Relaxed point defects in ScOF (P21/m)

Each is one defect in a periodic cell, named by the atoms that it adds and removes. Nearby atoms may have rearranged, and its site needn't be the most stable one. Unless it was free, the lattice is the bulk crystal's, which may come from another functional.

Sc in place of one O atom (F24O23Sc25, charge -2, atomic moments summing to 1.1 μB), relaxed in r2SCAN:
72
Lattice="6.5902 6.7973 -3.5823 6.5902 -6.7973 -3.5823 -9.5709 0 -3.9956" pbc="T T T"
O 2.899 -0.804 -10.362
Sc 4.211 0.848 -9.721
Sc 1.848 -0.879 -8.521
Sc 7.153 -0.852 -8.503
F 0.365 0.849 -8.528
Sc 1.849 2.574 -8.522
F 0.36 -2.6 -8.434
F 0.362 4.294 -8.437
O 2.979 -2.632 -8.239
F 5.836 0.847 -8.225
O 8.446 0.847 -8.139
O -3.689 -4.297 -6.78
O -3.52 -0.865 -6.671
O -3.52 2.561 -6.671
O 1.843 -4.276 -6.553
F -0.915 -4.296 -6.522
F -0.909 -0.835 -6.481
O 1.911 -0.833 -6.487
Sc 11.022 0.847 -6.52
F -0.91 2.531 -6.481
O 1.911 2.529 -6.487
F -0.917 5.991 -6.522
F 4.471 -4.139 -6.443
O 7.195 -0.882 -6.416
O 7.195 2.578 -6.416
Sc -2.343 -2.684 -6.281
F 4.489 -0.888 -6.293
F 9.808 -0.928 -6.267
Sc -2.307 0.848 -6.311
F 4.491 2.582 -6.297
Sc -2.344 4.379 -6.281
Sc 3.084 -2.564 -6.178
Sc 3.138 0.848 -6.173
Sc 3.082 4.257 -6.177
Sc 8.326 0.848 -6.054
Sc 8.465 -2.547 -6.048
Sc -4.825 -0.867 -5.083
Sc -4.825 2.562 -5.083
F 4.688 -5.943 -5.001
Sc 0.563 -4.252 -4.92
Sc 0.592 -0.844 -4.925
F -6.2 0.846 -4.899
Sc 0.592 2.537 -4.924
Sc 6.038 -4.189 -4.833
F -0.789 -2.569 -4.741
O -3.61 -2.47 -4.656
Sc 5.964 -0.86 -4.73
O -3.619 0.847 -4.723
F -0.828 0.847 -4.685
Sc 5.963 2.557 -4.73
F -0.789 4.264 -4.742
O 1.79 -2.581 -4.565
F 4.58 -2.57 -4.558
O 1.79 4.276 -4.564
F 4.58 4.262 -4.561
O 1.773 0.848 -4.538
F 4.592 0.849 -4.546
O 7.209 -2.531 -4.414
O 7.14 0.848 -4.361
O 7.208 4.229 -4.415
O -4.75 -0.828 -2.971
F -2.125 -0.955 -2.853
O 0.701 -0.866 -2.862
O 0.702 2.56 -2.861
F 3.218 -4.174 -2.689
F 3.272 -0.858 -2.686
Sc -3.566 0.846 -2.707
F 3.272 2.552 -2.683
Sc 1.875 -2.555 -2.467
Sc 1.878 0.847 -2.461
Sc -0.552 -0.912 -1.249
O 0.589 0.848 -0.863

F in place of one O atom (F57O55Sc56, charge +1), relaxed in r2SCAN:
168
Lattice="-1.7774 6.7973 -11.2981 1.7774 6.7973 11.2981 11.9773 6.7973 -3.4446" pbc="T T T"
O 9.649 12.805 -13.825
Sc 2.954 9.347 -12.382
Sc 8.3 12.657 -12.253
F 6.95 11.036 -12.051
F 9.651 14.444 -11.841
O 3.056 9.346 -10.293
Sc -1.034 7.646 -10.177
O 8.455 12.791 -10.18
F 5.655 9.347 -10.119
Sc 4.259 11.046 -9.937
Sc 9.653 11.049 -9.796
Sc 9.656 14.444 -9.668
Sc 1.761 9.348 -8.661
F 0.345 7.646 -8.518
Sc 7.14 9.346 -8.528
Sc 7.133 12.743 -8.527
O 2.955 7.646 -8.304
O 2.959 11.044 -8.307
F 5.751 11.054 -8.347
O 8.351 11.064 -8.184
F 11.135 11.056 -8.213
O 8.355 14.444 -8.146
F 11.13 14.443 -8.135
O 1.845 5.948 -6.569
O 1.845 9.344 -6.569
F -0.944 5.989 -6.522
F -0.944 9.303 -6.522
F 4.45 5.947 -6.405
F 4.45 9.346 -6.405
O 7.241 9.349 -6.441
F 4.447 12.744 -6.405
O 7.232 12.747 -6.441
F 9.839 9.35 -6.26
Sc 3.06 7.646 -6.213
Sc 3.057 11.044 -6.215
F 9.831 12.743 -6.244
F 9.832 16.144 -6.244
Sc 8.448 7.646 -6.087
Sc 8.441 11.048 -6.081
Sc 8.44 14.444 -6.053
Sc 0.561 5.945 -4.929
Sc 0.562 9.348 -4.929
Sc 5.938 5.948 -4.814
Sc 5.938 9.345 -4.814
Sc 5.93 12.744 -4.812
Sc 11.318 9.348 -4.668
Sc 11.326 12.743 -4.659
Sc 11.326 16.145 -4.659
O 1.759 4.247 -4.581
O 1.759 7.646 -4.579
F 4.552 7.646 -4.628
O 1.759 11.046 -4.581
F 4.546 11.044 -4.626
F 4.54 14.444 -4.626
O 7.157 7.646 -4.455
F 9.943 7.646 -4.484
O 7.144 11.048 -4.457
F 9.933 11.035 -4.473
F 9.935 14.444 -4.469
F 9.933 17.853 -4.473
O 7.142 14.444 -4.447
O 0.636 2.548 -2.847
O 0.647 5.941 -2.836
O 0.647 9.352 -2.837
F 3.246 5.948 -2.677
O 6.039 5.952 -2.722
F 3.247 9.344 -2.677
O 6.039 9.341 -2.722
F 3.242 12.745 -2.68
O 6.025 12.747 -2.72
O 6.025 16.141 -2.719
O 11.424 12.738 -2.569
O 11.424 16.149 -2.569
Sc 1.853 4.246 -2.491
F 8.632 5.915 -2.541
Sc 1.859 7.646 -2.488
O 11.426 9.285 -2.527
F 8.632 9.376 -2.542
Sc 1.853 11.047 -2.491
F 8.63 12.745 -2.533
F 8.631 16.143 -2.533
Sc 7.252 7.646 -2.374
Sc 7.224 11.055 -2.371
Sc 7.233 14.444 -2.357
Sc 4.741 5.95 -1.091
Sc 4.741 9.342 -1.091
Sc 4.732 12.742 -1.084
Sc 10.077 9.433 -0.955
O 0.574 0.849 -0.877
O 0.547 4.228 -0.85
F 3.343 4.251 -0.904
O 0.557 7.647 -0.86
F 3.354 7.646 -0.898
F 3.343 11.041 -0.904
Sc 10.124 12.764 -0.944
F 3.335 14.443 -0.901
Sc 10.124 16.123 -0.944
F 8.863 7.646 -0.818
O 0.547 11.065 -0.85
F 8.727 11.054 -0.753
F 8.731 14.444 -0.757
O 5.944 4.249 -0.731
O 5.975 7.646 -0.732
O 5.944 11.044 -0.731
O 5.939 14.444 -0.727
O 11.321 11.044 -0.593
O 11.332 14.444 -0.589
O 11.321 17.844 -0.592
F 2.066 2.563 1.005
F 2.041 5.937 1.044
O 4.836 5.95 1
O 4.836 9.343 1
F 2.041 9.355 1.044
F 2.066 12.729 1.005
O 4.833 12.744 1.005
O 10.232 9.3 1.118
O 10.221 12.737 1.145
O 10.222 16.15 1.145
Sc 0.656 4.245 1.229
F 7.446 5.95 1.163
Sc 0.657 7.646 1.224
F 7.445 9.342 1.163
Sc 0.656 11.048 1.229
F 7.432 12.742 1.179
Sc 6.038 7.646 1.361
Sc 6.036 11.044 1.361
Sc 6.037 14.443 1.365
Sc 11.43 11.041 1.502
Sc 11.428 14.443 1.504
Sc 3.534 5.946 2.634
Sc 3.534 9.347 2.634
Sc 3.538 12.741 2.637
F 2.129 4.235 2.82
F 2.139 7.646 2.814
Sc 8.91 9.347 2.771
F 2.129 11.058 2.821
Sc 8.917 12.744 2.77
F 7.532 7.646 2.949
O 4.738 7.647 2.99
O 4.737 11.046 2.991
F 7.529 11.037 2.951
F 7.53 14.443 2.954
O 10.128 11.027 3.114
F 12.912 11.035 3.085
O 10.128 14.443 3.124
F 12.913 14.443 3.088
O 3.622 5.944 4.725
O 3.622 9.349 4.725
F 0.835 5.938 4.76
F 0.835 9.354 4.76
F 6.225 9.346 4.893
O 9.009 9.343 4.858
O 9.018 12.74 4.857
F 11.617 12.74 5.038
Sc 4.832 7.646 5.077
Sc 4.835 11.046 5.083
Sc 10.219 11.042 5.217
Sc 2.326 5.943 6.355
Sc 2.326 9.349 6.355
Sc 7.707 9.345 6.486
Sc 13.096 12.742 6.63
O 3.532 7.647 6.707
F 6.324 11.047 6.672
O 8.922 11.041 6.841
O 2.414 5.948 8.451
F 5.02 9.345 8.618
Sc 3.639 7.646 8.779
Sc 9.001 11.035 8.927

One F vacancy (F55O56Sc56, charge +1), relaxed in r2SCAN:
167
Lattice="-1.7774 6.7973 -11.2981 1.7774 6.7973 11.2981 11.9773 6.7973 -3.4446" pbc="T T T"
Sc 2.962 9.35 -12.394
Sc 8.327 12.732 -12.236
F 6.949 11.043 -12.06
O 9.552 14.444 -11.898
O 3.058 9.376 -10.294
Sc -1.309 7.647 -10.166
O 8.443 12.743 -10.156
F 5.644 9.336 -10.129
Sc 4.293 11.065 -9.962
Sc 9.641 11.042 -9.8
Sc 9.638 14.444 -9.793
Sc 1.85 9.461 -8.628
Sc 7.127 9.345 -8.533
Sc 7.142 12.748 -8.524
F 5.755 11.052 -8.359
O 2.827 7.647 -8.328
O 3.02 11.088 -8.29
O 8.344 11.044 -8.177
F 11.133 11.063 -8.226
O 8.351 14.444 -8.172
F 11.133 14.443 -8.203
O 1.844 5.933 -6.569
F -0.919 5.976 -6.577
F -0.919 9.317 -6.576
O 1.844 9.36 -6.569
F 4.43 5.951 -6.404
F 4.43 9.342 -6.404
O 7.224 9.348 -6.444
O 7.237 12.749 -6.437
F 4.457 12.751 -6.388
F 9.827 9.351 -6.287
F 9.84 12.747 -6.269
F 9.84 16.141 -6.269
Sc 3.043 7.647 -6.207
Sc 3.071 11.069 -6.185
Sc 8.425 7.647 -6.092
Sc 8.435 11.049 -6.09
Sc 8.45 14.444 -6.081
Sc 0.544 5.943 -4.935
Sc 0.544 9.35 -4.935
Sc 5.936 5.949 -4.811
Sc 5.936 9.345 -4.811
Sc 5.948 12.75 -4.804
Sc 11.3 9.367 -4.712
Sc 11.325 12.748 -4.673
Sc 11.325 16.14 -4.673
O 1.758 4.245 -4.582
O 1.758 7.647 -4.59
F 4.533 7.647 -4.626
O 1.758 11.049 -4.582
F 4.549 11.048 -4.614
F 4.549 14.444 -4.612
O 7.139 7.647 -4.458
F 9.921 7.647 -4.507
O 7.146 11.045 -4.455
F 9.935 11.052 -4.505
F 9.939 14.444 -4.486
F 9.935 17.837 -4.505
O 7.157 14.444 -4.448
O 0.639 2.555 -2.867
O 0.646 5.944 -2.851
O 0.645 9.349 -2.851
F 3.241 5.933 -2.668
O 6.028 5.949 -2.723
O 6.028 9.345 -2.723
F 3.241 9.36 -2.668
F 3.243 12.746 -2.678
O 6.036 12.748 -2.714
O 6.036 16.14 -2.714
O 11.373 9.384 -2.611
O 11.42 12.736 -2.578
O 11.42 16.152 -2.578
O 11.374 19.504 -2.611
Sc 1.855 4.244 -2.494
F 8.628 5.947 -2.538
Sc 1.854 7.647 -2.488
F 8.628 9.347 -2.538
Sc 1.855 11.049 -2.494
F 8.636 12.745 -2.543
F 8.636 16.144 -2.543
Sc 7.238 7.647 -2.368
Sc 7.242 11.042 -2.371
Sc 7.244 14.444 -2.361
Sc 4.735 5.95 -1.092
Sc 4.735 9.344 -1.092
Sc 4.739 12.741 -1.096
O 0.518 0.849 -0.905
O 0.569 4.236 -0.856
F 3.329 4.226 -0.873
O 0.551 7.647 -0.868
F 3.343 7.647 -0.909
Sc 10.104 9.359 -0.938
O 0.569 11.057 -0.856
F 3.329 11.068 -0.873
Sc 10.115 12.75 -0.946
F 3.322 14.444 -0.89
Sc 10.115 16.138 -0.946
F 8.734 7.647 -0.767
F 8.727 11.049 -0.762
F 8.726 14.444 -0.766
O 5.945 4.253 -0.743
O 5.945 7.647 -0.737
O 5.945 11.041 -0.743
O 5.931 14.444 -0.723
O 11.332 11.046 -0.591
O 11.328 14.444 -0.598
O 11.332 17.842 -0.591
F 2.039 5.965 1.024
O 4.837 5.951 0.998
F 2.039 9.328 1.023
O 4.837 9.342 0.997
O 4.835 12.715 1.004
O 10.221 9.347 1.143
O 10.21 12.743 1.138
O 10.21 16.145 1.138
Sc 0.626 4.266 1.23
F 7.448 5.956 1.157
Sc 0.655 7.647 1.222
F 7.448 9.337 1.158
Sc 0.626 11.027 1.229
F 7.421 12.754 1.169
Sc 6.052 7.647 1.349
Sc 6.07 11.025 1.336
Sc 6.004 14.444 1.351
F 1.976 2.238 1.478
Sc 11.418 11.049 1.498
F 1.978 13.062 1.481
Sc 11.417 14.444 1.495
Sc 3.549 5.976 2.628
Sc 3.549 9.318 2.628
Sc 3.628 12.63 2.67
F 2.183 4.289 2.763
F 2.151 7.647 2.82
Sc 8.919 9.343 2.774
F 2.183 11.007 2.759
Sc 8.904 12.745 2.765
F 7.529 7.647 2.947
F 7.532 11.039 2.939
O 4.759 7.647 2.991
O 4.797 11.003 3.009
F 7.472 14.444 2.955
O 10.121 11.047 3.122
F 12.91 11.028 3.071
O 10.104 14.444 3.115
F 12.908 14.444 3.085
O 3.631 5.952 4.726
O 3.631 9.342 4.726
F 0.836 5.945 4.752
F 0.836 9.349 4.752
F 6.234 9.34 4.91
O 9.015 9.342 4.861
O 9.001 12.743 4.853
F 11.604 12.74 5.011
Sc 4.844 7.647 5.09
Sc 4.849 11.021 5.114
Sc 10.212 11.042 5.208
Sc 2.322 5.948 6.342
Sc 2.322 9.346 6.342
Sc 7.725 9.341 6.494
Sc 13.078 12.724 6.586
O 3.532 7.647 6.708
F 6.327 11.043 6.684
O 8.924 11.046 6.843
O 2.417 5.941 8.431
F 5.021 9.344 8.62
Sc 3.626 7.647 8.785
Sc 9.019 11.049 8.927

O in place of one F atom (F55O57Sc56, charge -1), relaxed in r2SCAN:
168
Lattice="-1.7774 6.7973 -11.2981 1.7774 6.7973 11.2981 11.9773 6.7973 -3.4446" pbc="T T T"
Sc 2.954 9.347 -12.375
Sc 8.358 12.748 -12.254
F 6.953 11.044 -12.069
O 9.541 14.444 -11.888
O 3.048 9.332 -10.298
O 8.436 12.74 -10.156
F 5.653 9.351 -10.115
Sc -1.034 7.647 -10.035
Sc 4.237 11.036 -9.923
Sc 9.649 11.044 -9.802
Sc 9.652 14.444 -9.815
O 0.433 7.647 -8.652
Sc 1.679 9.251 -8.682
Sc 7.145 9.345 -8.524
Sc 7.14 12.744 -8.53
O 3.039 7.647 -8.283
F 5.752 11.043 -8.339
O 2.961 11.057 -8.31
O 8.353 11.045 -8.17
F 11.137 11.039 -8.203
O 8.349 14.444 -8.176
F 11.14 14.444 -8.215
O 1.856 5.952 -6.571
O 1.856 9.341 -6.571
F -0.946 5.936 -6.529
F -0.946 9.357 -6.529
F 4.465 5.942 -6.397
O 7.245 9.346 -6.434
F 4.465 9.351 -6.397
F 4.453 12.749 -6.401
O 7.236 12.743 -6.438
F 9.842 9.344 -6.253
F 9.836 12.745 -6.269
F 9.837 16.142 -6.269
Sc 3.069 7.647 -6.224
Sc 3.055 11.038 -6.242
Sc 8.455 7.647 -6.076
Sc 8.449 11.046 -6.079
Sc 8.441 14.444 -6.086
Sc 0.558 5.949 -4.956
Sc 0.558 9.344 -4.956
Sc 5.945 5.945 -4.808
Sc 5.945 9.348 -4.808
Sc 5.938 12.743 -4.808
Sc 11.344 9.341 -4.65
Sc 11.326 12.747 -4.674
Sc 11.326 16.141 -4.673
O 1.762 4.247 -4.591
O 1.762 7.647 -4.587
F 4.56 7.647 -4.624
O 1.762 11.046 -4.591
F 4.551 11.047 -4.628
F 4.548 14.444 -4.623
F 9.94 7.647 -4.477
O 7.151 11.047 -4.451
F 9.93 11.049 -4.485
O 7.145 14.444 -4.455
F 9.927 14.444 -4.493
F 9.93 17.839 -4.485
O 7.155 7.647 -4.449
O 0.65 2.551 -2.855
O 0.646 5.951 -2.862
O 0.646 9.342 -2.862
O 6.037 5.947 -2.718
F 3.25 5.956 -2.694
F 3.25 9.337 -2.694
O 6.037 9.346 -2.718
F 3.246 12.744 -2.68
O 6.031 12.742 -2.718
O 6.031 16.146 -2.718
O 11.433 9.358 -2.568
O 11.411 12.755 -2.581
O 11.411 16.133 -2.581
O 11.433 19.53 -2.568
Sc 1.852 4.251 -2.501
F 8.636 5.947 -2.546
Sc 1.854 7.647 -2.502
F 8.637 9.347 -2.546
Sc 1.852 11.042 -2.501
F 8.63 12.747 -2.543
F 8.631 16.141 -2.543
Sc 7.246 7.647 -2.361
Sc 7.24 11.048 -2.358
Sc 7.237 14.444 -2.363
Sc 4.737 5.947 -1.089
Sc 4.737 9.346 -1.089
Sc 4.732 12.744 -1.077
Sc 10.135 9.343 -0.956
O 0.57 0.849 -0.872
O 0.547 4.265 -0.878
F 3.352 4.266 -0.927
O 0.557 7.647 -0.87
F 3.345 7.647 -0.909
O 0.548 11.029 -0.878
F 3.352 11.028 -0.927
Sc 10.123 12.746 -0.949
F 3.348 14.444 -0.906
Sc 10.123 16.142 -0.949
F 8.728 7.647 -0.771
F 8.731 11.047 -0.771
F 8.728 14.444 -0.766
O 5.946 4.249 -0.729
O 5.949 7.647 -0.734
O 5.946 11.045 -0.729
O 5.948 14.444 -0.74
O 11.327 11.056 -0.589
O 11.331 14.444 -0.589
O 11.327 17.833 -0.589
F 2.052 2.675 0.911
F 2.051 12.618 0.911
F 2.043 5.954 1.036
O 4.823 5.951 0.995
F 2.043 9.339 1.036
O 4.823 9.342 0.995
O 4.825 12.758 1
O 10.213 9.351 1.142
O 10.214 12.749 1.145
O 10.214 16.139 1.145
Sc 0.655 4.252 1.221
F 7.422 5.945 1.186
Sc 0.65 7.647 1.223
F 7.422 9.349 1.187
Sc 0.655 11.042 1.221
F 7.431 12.739 1.183
Sc 6.029 7.647 1.362
Sc 6.014 11.055 1.375
Sc 6.04 14.444 1.366
Sc 11.426 11.047 1.496
Sc 11.429 14.444 1.499
Sc 3.531 5.93 2.632
Sc 3.531 9.364 2.632
Sc 3.456 12.84 2.616
F 2.125 4.247 2.824
F 2.136 7.647 2.818
Sc 8.917 9.347 2.768
F 2.125 11.047 2.825
Sc 8.922 12.746 2.774
O 4.738 7.647 2.988
F 7.526 7.647 2.955
O 4.738 11.033 2.988
F 7.53 11.049 2.96
F 7.555 14.444 2.951
O 10.131 11.046 3.128
F 12.915 11.052 3.095
O 10.142 14.444 3.133
F 12.917 14.444 3.096
O 3.625 5.951 4.724
O 3.625 9.343 4.724
F 0.838 5.95 4.762
F 0.839 9.343 4.762
F 6.231 9.342 4.897
O 9.014 9.347 4.861
O 9.023 12.745 4.864
F 11.62 12.746 5.045
Sc 4.833 7.647 5.076
Sc 4.832 11.053 5.056
Sc 10.226 11.045 5.219
Sc 2.333 5.946 6.353
Sc 2.333 9.347 6.354
Sc 7.715 9.347 6.49
Sc 13.121 12.75 6.648
O 3.538 7.647 6.711
F 6.329 11.044 6.67
O 8.929 11.044 6.847
O 2.427 5.945 8.443
F 5.024 9.346 8.619
Sc 3.634 7.647 8.807
Sc 9.017 11.043 8.94
